Relaxed structures from a DFT study of CCHCHCCHC adsorbed on Rh(111) precovered with 4.0 CO per nm²

They can include metastable forms and reference structures, such as a clean host or a free molecule. Learned potentials proposed many of the starting structures, and made any amorphous part.

A slab (C10H3O4Rh64), relaxed in rev-vdW-DF2 with the first 32 atoms held:
81
Lattice="10.7803 0 0 -5.3901 9.336 0 0 0 25" pbc="T T F"
Rh 0 1.556 6
Rh 2.695 1.556 6
Rh 5.39 1.556 6
Rh 8.085 1.556 6
Rh -1.347 3.89 6
Rh 1.347 3.89 6
Rh 4.043 3.89 6
Rh 6.738 3.89 6
Rh -2.695 6.224 6
Rh 0 6.224 6
Rh 2.695 6.224 6
Rh 5.39 6.224 6
Rh -4.043 8.558 6
Rh -1.348 8.558 6
Rh 1.348 8.558 6
Rh 4.043 8.558 6
Rh 1.347 0.778 8.2
Rh 4.043 0.778 8.2
Rh 6.738 0.778 8.2
Rh 9.433 0.778 8.2
Rh 0 3.112 8.2
Rh 2.695 3.112 8.2
Rh 5.39 3.112 8.2
Rh 8.085 3.112 8.2
Rh -1.347 5.446 8.2
Rh 1.347 5.446 8.2
Rh 4.043 5.446 8.2
Rh 6.738 5.446 8.2
Rh -2.695 7.78 8.2
Rh 0 7.78 8.2
Rh 2.695 7.78 8.2
Rh 5.39 7.78 8.2
Rh 1.349 2.347 10.334
Rh 9.427 2.341 10.341
Rh 2.688 0.005 10.364
Rh 5.383 0.004 10.369
Rh 10.768 0 10.373
Rh 4.045 2.338 10.368
Rh 6.741 2.334 10.39
Rh -0.02 4.67 10.385
Rh 2.69 4.679 10.354
Rh 5.391 4.677 10.37
Rh 8.08 4.674 10.378
Rh -1.352 7.01 10.38
Rh 1.334 7.01 10.352
Rh 4.048 7.009 10.36
Rh 6.737 7 10.356
Rh 2.693 9.332 10.379
Rh 0.04 1.56 12.534
Rh 1.375 3.914 12.526
Rh 0.001 6.211 12.531
Rh 8.053 1.526 12.564
Rh 2.637 1.592 12.601
Rh 4.014 3.873 12.606
Rh -2.716 6.218 12.605
Rh 2.636 6.214 12.579
Rh 5.369 6.26 12.606
Rh -4.041 8.549 12.588
Rh 1.293 8.555 12.59
Rh 5.384 1.583 12.675
Rh -1.351 3.904 12.745
Rh 6.682 3.923 12.675
Rh -1.369 8.565 12.702
Rh 4.025 8.591 12.752
C -1.275 2.226 13.783
C 3.994 6.887 13.856
C 2.554 0.032 14.011
C 5.309 3.119 14.083
C -2.747 4.756 14.075
C 0.091 9.32 14.056
C 3.663 9.322 14.602
C 8.85 1.389 14.74
O 2.472 0.101 15.192
C 3.746 7.043 15.247
O 0.185 9.277 15.237
O 5.223 3.189 15.262
O -2.768 4.827 15.259
H 8.301 1.812 15.594
C 3.535 8.357 15.629
H 3.724 6.188 15.928
H 3.315 8.646 16.662

A slab (C10H3O4Rh64), relaxed in rev-vdW-DF2 with the first 32 atoms held:
81
Lattice="10.7803 0 0 -5.3901 9.336 0 0 0 25" pbc="T T F"
Rh 0 1.556 6
Rh 2.695 1.556 6
Rh 5.39 1.556 6
Rh 8.085 1.556 6
Rh -1.347 3.89 6
Rh 1.347 3.89 6
Rh 4.043 3.89 6
Rh 6.738 3.89 6
Rh -2.695 6.224 6
Rh 0 6.224 6
Rh 2.695 6.224 6
Rh 5.39 6.224 6
Rh -4.043 8.558 6
Rh -1.348 8.558 6
Rh 1.348 8.558 6
Rh 4.043 8.558 6
Rh 1.347 0.778 8.2
Rh 4.043 0.778 8.2
Rh 6.738 0.778 8.2
Rh 9.433 0.778 8.2
Rh 0 3.112 8.2
Rh 2.695 3.112 8.2
Rh 5.39 3.112 8.2
Rh 8.085 3.112 8.2
Rh -1.347 5.446 8.2
Rh 1.347 5.446 8.2
Rh 4.043 5.446 8.2
Rh 6.738 5.446 8.2
Rh -2.695 7.78 8.2
Rh 0 7.78 8.2
Rh 2.695 7.78 8.2
Rh 5.39 7.78 8.2
Rh 2.679 4.676 10.344
Rh 5.385 0.003 10.365
Rh 8.089 0 10.373
Rh -1.338 2.327 10.38
Rh 1.343 2.337 10.389
Rh 4.046 2.322 10.356
Rh 6.734 2.346 10.377
Rh -0.003 4.665 10.381
Rh 5.391 4.673 10.363
Rh 8.071 4.656 10.358
Rh -1.363 6.994 10.377
Rh 1.327 7.003 10.351
Rh 4.029 6.997 10.376
Rh 6.734 7.004 10.352
Rh -2.711 9.332 10.374
Rh 5.393 9.327 10.386
Rh 5.402 1.583 12.498
Rh 4.074 3.815 12.546
Rh 2.727 1.526 12.59
Rh 0.005 1.573 12.598
Rh 8.057 1.571 12.613
Rh -1.334 3.887 12.614
Rh -2.664 6.156 12.557
Rh 2.675 6.248 12.581
Rh 5.307 6.24 12.633
Rh -0.028 6.269 12.582
Rh 4.019 8.585 12.592
Rh 1.343 3.892 12.744
Rh 6.783 3.864 12.691
Rh -4.038 8.568 12.741
Rh -1.316 8.579 12.698
Rh 1.344 8.552 12.69
C 2.776 4.751 13.822
C 6.731 6.927 13.81
C 8.099 0.038 14.031
C 2.775 0.126 14.084
C -0.009 3.089 14.073
C -0.013 7.758 14.098
C 5.159 4.941 14.194
C 3.902 4.408 14.647
C 6.496 4.723 14.726
C 7.314 5.939 14.659
O 8.195 0.091 15.211
O -0.146 3.032 15.248
O 2.765 0.219 15.265
O -0.019 7.61 15.272
H -2.651 6.125 15.365
H 3.828 3.716 15.495
H 6.693 3.982 15.511

A slab (C10H3O4Rh64), relaxed in rev-vdW-DF2 with the first 32 atoms held:
81
Lattice="10.7803 0 0 -5.3901 9.336 0 0 0 25" pbc="T T F"
Rh 0 1.556 6
Rh 2.695 1.556 6
Rh 5.39 1.556 6
Rh 8.085 1.556 6
Rh -1.347 3.89 6
Rh 1.347 3.89 6
Rh 4.043 3.89 6
Rh 6.738 3.89 6
Rh -2.695 6.224 6
Rh 0 6.224 6
Rh 2.695 6.224 6
Rh 5.39 6.224 6
Rh -4.043 8.558 6
Rh -1.348 8.558 6
Rh 1.348 8.558 6
Rh 4.043 8.558 6
Rh 1.347 0.778 8.2
Rh 4.043 0.778 8.2
Rh 6.738 0.778 8.2
Rh 9.433 0.778 8.2
Rh 0 3.112 8.2
Rh 2.695 3.112 8.2
Rh 5.39 3.112 8.2
Rh 8.085 3.112 8.2
Rh -1.347 5.446 8.2
Rh 1.347 5.446 8.2
Rh 4.043 5.446 8.2
Rh 6.738 5.446 8.2
Rh -2.695 7.78 8.2
Rh 0 7.78 8.2
Rh 2.695 7.78 8.2
Rh 5.39 7.78 8.2
Rh 5.387 0 10.345
Rh -1.347 2.338 10.342
Rh 1.344 2.345 10.331
Rh 2.684 0.003 10.365
Rh 10.769 -0.001 10.375
Rh 4.042 2.345 10.365
Rh 6.741 2.339 10.385
Rh -2.696 4.669 10.374
Rh -0.016 4.665 10.392
Rh 2.684 4.679 10.363
Rh 5.388 4.68 10.369
Rh -1.365 6.996 10.356
Rh 1.339 7.007 10.372
Rh 4.051 7.005 10.365
Rh 6.734 7.001 10.363
Rh 2.699 9.326 10.382
Rh 0.05 1.56 12.529
Rh 1.265 8.6 12.532
Rh 8.034 1.509 12.581
Rh 2.672 1.578 12.598
Rh 5.396 1.568 12.6
Rh 1.383 3.901 12.593
Rh 4.04 3.863 12.607
Rh -2.709 6.219 12.597
Rh -0.004 6.252 12.611
Rh 5.371 6.267 12.605
Rh -4.033 8.553 12.6
Rh -1.336 8.552 12.59
Rh -1.373 3.893 12.727
Rh 6.687 3.93 12.671
Rh 2.665 6.228 12.651
Rh 4.028 8.594 12.779
C -1.279 2.228 13.768
C 4.056 6.91 13.907
C 5.332 3.069 14.041
C 1.277 5.403 14.029
C -2.687 9.334 13.963
C 8.03 4.754 14.072
C 9.111 0.003 14.629
C 8.886 1.401 14.758
O 2.698 0.011 15.15
O 5.263 3.034 15.225
O 1.201 5.354 15.211
O -2.764 4.829 15.255
C 3.907 7.08 15.313
H 8.37 1.832 15.628
C 3.685 8.39 15.685
H 3.932 6.233 16.002
H 3.529 8.695 16.724

A slab (C10H3O4Rh64), relaxed in rev-vdW-DF2 with the first 32 atoms held:
81
Lattice="10.7803 0 0 -5.3901 9.336 0 0 0 25" pbc="T T F"
Rh 0 1.556 6
Rh 2.695 1.556 6
Rh 5.39 1.556 6
Rh 8.085 1.556 6
Rh -1.347 3.89 6
Rh 1.347 3.89 6
Rh 4.043 3.89 6
Rh 6.738 3.89 6
Rh -2.695 6.224 6
Rh 0 6.224 6
Rh 2.695 6.224 6
Rh 5.39 6.224 6
Rh -4.043 8.558 6
Rh -1.348 8.558 6
Rh 1.348 8.558 6
Rh 4.043 8.558 6
Rh 1.347 0.778 8.2
Rh 4.043 0.778 8.2
Rh 6.738 0.778 8.2
Rh 9.433 0.778 8.2
Rh 0 3.112 8.2
Rh 2.695 3.112 8.2
Rh 5.39 3.112 8.2
Rh 8.085 3.112 8.2
Rh -1.347 5.446 8.2
Rh 1.347 5.446 8.2
Rh 4.043 5.446 8.2
Rh 6.738 5.446 8.2
Rh -2.695 7.78 8.2
Rh 0 7.78 8.2
Rh 2.695 7.78 8.2
Rh 5.39 7.78 8.2
Rh 5.375 4.678 10.344
Rh 2.704 0.002 10.386
Rh 5.386 0.002 10.352
Rh 8.088 0.019 10.358
Rh 1.349 2.331 10.373
Rh 4.039 2.349 10.376
Rh 6.733 2.331 10.363
Rh 9.42 2.331 10.377
Rh -2.683 4.671 10.356
Rh -0.005 4.671 10.365
Rh 2.684 4.686 10.351
Rh -1.352 7.018 10.374
Rh 1.347 7.02 10.377
Rh 4.044 7.006 10.38
Rh 6.733 7.004 10.39
Rh -5.379 9.331 10.38
Rh -1.365 3.867 12.498
Rh 6.819 3.901 12.547
Rh -0.026 1.574 12.613
Rh 2.66 1.565 12.592
Rh 5.334 1.621 12.632
Rh 4.012 3.896 12.581
Rh -2.653 6.212 12.591
Rh 2.643 6.227 12.583
Rh -4.054 8.547 12.598
Rh 1.421 8.567 12.557
Rh 4.052 8.55 12.613
Rh 8.131 1.531 12.691
Rh 1.351 3.898 12.69
Rh -0.002 6.187 12.697
Rh 5.386 6.228 12.744
Rh -1.354 8.55 12.741
C 5.45 0.044 13.81
C 5.358 4.559 13.822
C 1.321 2.307 14.031
C 1.364 5.48 14.097
C -1.412 6.867 14.084
C 5.408 7.802 14.072
C 6.383 2.401 14.195
C 6.216 3.755 14.648
C 6.596 0.035 14.66
C 7.241 1.351 14.726
O 1.324 2.197 15.211
O 5.386 7.948 15.248
O 1.487 5.556 15.272
O -1.496 6.831 15.265
H 1.45 8.573 15.367
H 7.98 1.553 15.511
H 6.777 4.164 15.497

A slab (C4O4Rh64), relaxed in rev-vdW-DF2 with the first 32 atoms held:
72
Lattice="10.7803 0 0 -5.3901 9.336 0 0 0 25" pbc="T T F"
Rh 0 1.556 6
Rh 2.695 1.556 6
Rh 5.39 1.556 6
Rh 8.085 1.556 6
Rh -1.347 3.89 6
Rh 1.347 3.89 6
Rh 4.043 3.89 6
Rh 6.738 3.89 6
Rh -2.695 6.224 6
Rh 0 6.224 6
Rh 2.695 6.224 6
Rh 5.39 6.224 6
Rh -4.043 8.558 6
Rh -1.348 8.558 6
Rh 1.348 8.558 6
Rh 4.043 8.558 6
Rh 1.347 0.778 8.2
Rh 4.043 0.778 8.2
Rh 6.738 0.778 8.2
Rh 9.433 0.778 8.2
Rh 0 3.112 8.2
Rh 2.695 3.112 8.2
Rh 5.39 3.112 8.2
Rh 8.085 3.112 8.2
Rh -1.347 5.446 8.2
Rh 1.347 5.446 8.2
Rh 4.043 5.446 8.2
Rh 6.738 5.446 8.2
Rh -2.695 7.78 8.2
Rh 0 7.78 8.2
Rh 2.695 7.78 8.2
Rh 5.39 7.78 8.2
Rh 5.381 4.668 10.35
Rh 2.684 9.335 10.348
Rh 0.004 0 10.377
Rh 2.691 0.001 10.357
Rh -1.343 2.344 10.357
Rh 1.342 2.335 10.372
Rh 4.034 2.339 10.359
Rh 6.73 2.337 10.357
Rh -2.688 4.672 10.357
Rh -0.004 4.671 10.371
Rh 2.688 4.669 10.371
Rh -4.044 7.011 10.372
Rh -1.356 7.006 10.367
Rh 1.34 6.997 10.37
Rh 4.039 7.007 10.368
Rh -0.003 9.33 10.36
Rh 5.381 1.558 12.525
Rh 8.084 1.553 12.516
Rh -1.415 3.868 12.516
Rh 4.088 3.896 12.521
Rh 6.725 3.901 12.518
Rh 1.362 8.602 12.52
Rh -0.039 1.583 12.598
Rh 2.715 1.55 12.592
Rh -2.705 6.201 12.597
Rh 2.673 6.22 12.597
Rh 5.375 6.204 12.597
Rh -4.063 8.558 12.585
Rh -1.357 8.583 12.588
Rh 4.001 8.572 12.603
Rh 1.348 3.901 12.666
Rh -0.003 6.228 12.679
C 1.346 2.308 13.996
C -1.369 7.013 14.006
C 5.362 7.786 13.977
C 1.363 5.459 14.082
O 1.343 2.19 15.174
O -1.487 7.081 15.182
O 5.369 7.792 15.16
O 1.467 5.516 15.255
